Relaxed structures: Fm-3m TiN(100) on Cmc21 Al4CO4(010)

6 cells of TiN(100) on 1 of Al4CO4(010), with [011] along [100]; the film is strained by +1.1% and −4.2% in the plane and +0.7% along its normal. The learned potential PET-MAD placed the film on the substrate, for up to three pairs of terminations. DFT then relaxed up to 6 Å on each side of the interface, with the rest of the substrate held and the rest of the film rigid, and the same atoms of each slab alone.

The interface (40 Al, 10 C, 36 N, 40 O and 36 Ti atoms), relaxed in r2SCAN+rVV10:
162
Lattice="5.7319 0 0 0 9.0732 0 0 0 48" pbc="T T F"
O 2.862 0.694 7.064
C 5.728 2.744 7.578
Al 1.529 1.727 7.843
Al 4.195 1.728 7.842
Al 2.863 8.577 8.518
O 2.862 2.646 8.673
O 1.36 0.247 8.945
O 4.367 0.248 8.944
Al 0.001 4.031 8.885
O 2.864 7.087 9.495
O 1.375 4.737 9.785
O 4.356 4.735 9.787
Al 5.729 9.025 9.953
Al 2.865 3.7 10.062
Al 1.549 6.362 10.569
Al 4.18 6.361 10.569
O 5.731 1.394 11.004
C 5.729 7.387 10.969
O 2.864 5.92 11.777
C 2.865 2.945 11.857
Al 1.32 1.898 12.149
Al 4.411 1.9 12.149
Al 0 8.337 12.669
O 1.462 0.299 12.973
O 4.27 0.299 12.973
O 0 2.708 13.036
Al 2.866 4.527 13.014
O 0 7.245 14.03
O 1.462 4.835 14.093
O 4.27 4.835 14.093
Al 2.866 9.064 14.052
Al 0 3.8 14.397
Al 1.311 6.432 14.934
Al 4.421 6.432 14.934
O 2.866 1.405 15.182
C 2.866 7.48 15.19
C 0 2.943 16.127
O 0 5.942 16.134
Al 1.555 1.895 16.382
Al 4.177 1.895 16.382
Al 2.866 8.337 16.919
O 1.404 0.299 17.223
O 4.327 0.299 17.223
O 2.866 2.708 17.286
Al 0 4.527 17.264
O 1.404 4.835 18.343
O 4.327 4.835 18.343
O 2.866 7.245 18.28
Al 0 9.064 18.302
Al 2.866 3.8 18.647
Al 1.555 6.432 19.184
Al 4.177 6.432 19.184
O 0 1.405 19.432
C 0 7.48 19.44
C 2.866 2.943 20.377
O 2.866 5.942 20.384
Al 1.311 1.895 20.632
Al 4.421 1.895 20.632
Al 0 8.337 21.169
O 1.462 0.299 21.473
O 4.27 0.299 21.473
O 0 2.708 21.536
Al 2.866 4.527 21.514
O 0 7.245 22.53
O 1.462 4.835 22.593
O 4.27 4.835 22.593
Al 2.866 9.064 22.552
Al 0.007 3.793 22.886
Al 4.396 6.444 23.408
Al 1.303 6.436 23.456
O 2.928 1.394 23.736
C 2.857 7.492 23.772
C 0.07 2.854 24.587
O 5.67 5.926 24.553
Al 4.262 1.804 24.939
Al 1.631 1.826 24.962
Al 0.108 4.5 25.589
Al 2.978 8.246 25.596
O 4.446 0.234 25.8
O 1.517 0.258 25.857
O 2.966 2.592 25.952
O 1.655 4.995 26.217
Al 3.018 4.066 26.837
O 4.632 4.761 26.828
Al 0.1 9.015 26.933
O 3.063 7.213 27.064
Al 1.636 6.254 27.555
C 0.142 7.35 27.86
Al 4.32 6.21 27.977
O 2.764 5.009 28.329
Ti 0.118 7.779 29.814
N 4.36 6.226 30.059
N 4.365 0.148 30.2
N 1.52 0.152 30.201
Ti 0.06 1.669 30.238
N 1.491 3.184 30.186
N 4.354 3.184 30.167
Ti 2.93 1.69 30.342
Ti 2.907 4.634 30.314
N 1.48 6.252 30.285
Ti 0.067 4.673 30.365
Ti 2.938 7.777 30.391
N 0.062 1.675 32.289
N 2.929 1.667 32.326
N 0.059 4.703 32.331
N 2.928 4.713 32.346
Ti 4.377 6.238 32.35
N 0.057 7.728 32.348
Ti 1.468 0.15 32.373
Ti 4.393 0.151 32.367
Ti 1.496 3.184 32.377
Ti 4.359 3.183 32.375
Ti 1.475 6.245 32.358
N 2.932 7.737 32.352
Ti 0.061 1.68 34.43
Ti 2.927 1.683 34.428
Ti 0.061 4.71 34.421
Ti 2.927 4.704 34.434
Ti 2.929 7.725 34.427
N 1.493 0.168 34.491
N 4.364 0.168 34.488
N 1.493 3.193 34.498
N 4.361 3.192 34.495
N 1.493 6.218 34.496
N 4.362 6.218 34.484
Ti 0.062 7.729 34.489
Ti 1.494 0.169 36.611
Ti 4.36 0.169 36.611
N 0.062 1.68 36.579
N 2.928 1.68 36.579
Ti 1.494 3.194 36.611
Ti 4.36 3.194 36.611
N 0.062 4.704 36.579
N 2.928 4.704 36.579
Ti 1.494 6.218 36.611
Ti 4.36 6.218 36.611
N 0.062 7.729 36.579
N 2.928 7.729 36.579
N 1.494 0.167 38.72
N 4.36 0.167 38.72
Ti 0.059 1.679 38.699
Ti 2.925 1.679 38.699
N 1.494 3.191 38.72
N 4.36 3.191 38.72
Ti 0.059 4.703 38.699
Ti 2.925 4.703 38.699
N 1.494 6.216 38.72
N 4.36 6.216 38.72
Ti 0.059 7.728 38.699
Ti 2.925 7.728 38.699
Ti 1.494 0.166 40.716
Ti 4.36 0.166 40.716
Ti 1.494 3.191 40.716
Ti 4.36 3.191 40.716
Ti 1.494 6.215 40.716
Ti 4.36 6.215 40.716
N 0.062 1.68 40.914
N 2.928 1.68 40.914
N 0.062 4.705 40.914
N 2.928 4.705 40.914
N 0.062 7.729 40.914
N 2.928 7.729 40.914

The strained slab of Fm-3m TiN(100) alone (36 N and 36 Ti atoms), relaxed in r2SCAN+rVV10:
72
Lattice="5.7319 0 0 0 9.0732 0 0 0 24" pbc="T T F"
N 1.505 0.198 6.636
N 4.372 0.198 6.636
N 1.505 3.222 6.636
N 4.372 3.222 6.636
N 1.506 6.246 6.636
N 4.371 6.246 6.636
Ti 0.072 1.71 6.823
Ti 2.938 1.71 6.823
Ti 0.072 4.734 6.823
Ti 2.938 4.734 6.823
Ti 0.072 7.758 6.823
Ti 2.938 7.759 6.823
Ti 1.506 0.198 8.844
Ti 4.372 0.198 8.844
N 0.073 1.71 8.805
N 2.938 1.71 8.805
Ti 1.506 3.222 8.844
Ti 4.372 3.222 8.843
N 0.073 4.734 8.805
N 2.938 4.734 8.805
Ti 1.506 6.247 8.844
Ti 4.372 6.247 8.844
N 0.073 7.759 8.805
N 2.938 7.759 8.805
Ti 0.073 1.71 10.896
Ti 2.939 1.71 10.896
Ti 0.073 4.735 10.896
Ti 2.939 4.735 10.896
Ti 0.073 7.759 10.896
Ti 2.939 7.759 10.896
N 1.506 0.198 10.968
N 4.372 0.198 10.968
N 1.506 3.222 10.968
N 4.372 3.222 10.968
N 1.506 6.247 10.968
N 4.372 6.247 10.968
N 0.073 1.71 13.049
N 2.939 1.71 13.049
N 0.073 4.734 13.049
N 2.939 4.734 13.049
N 0.073 7.758 13.049
N 2.939 7.758 13.049
Ti 1.505 0.199 13.08
Ti 4.371 0.199 13.08
Ti 1.505 3.223 13.08
Ti 4.371 3.223 13.08
Ti 1.505 6.248 13.08
Ti 4.371 6.248 13.08
N 1.505 0.196 15.189
N 4.371 0.196 15.189
Ti 0.071 1.709 15.168
Ti 2.937 1.709 15.168
N 1.505 3.221 15.189
N 4.371 3.221 15.189
Ti 0.071 4.733 15.168
Ti 2.937 4.733 15.168
N 1.505 6.245 15.189
N 4.371 6.245 15.189
Ti 0.071 7.757 15.168
Ti 2.937 7.757 15.168
Ti 1.505 0.196 17.185
Ti 4.371 0.196 17.185
Ti 1.505 3.22 17.185
Ti 4.371 3.22 17.185
Ti 1.505 6.245 17.185
Ti 4.371 6.245 17.185
N 0.073 1.71 17.384
N 2.939 1.71 17.384
N 0.073 4.734 17.384
N 2.939 4.734 17.384
N 0.073 7.759 17.384
N 2.939 7.759 17.384
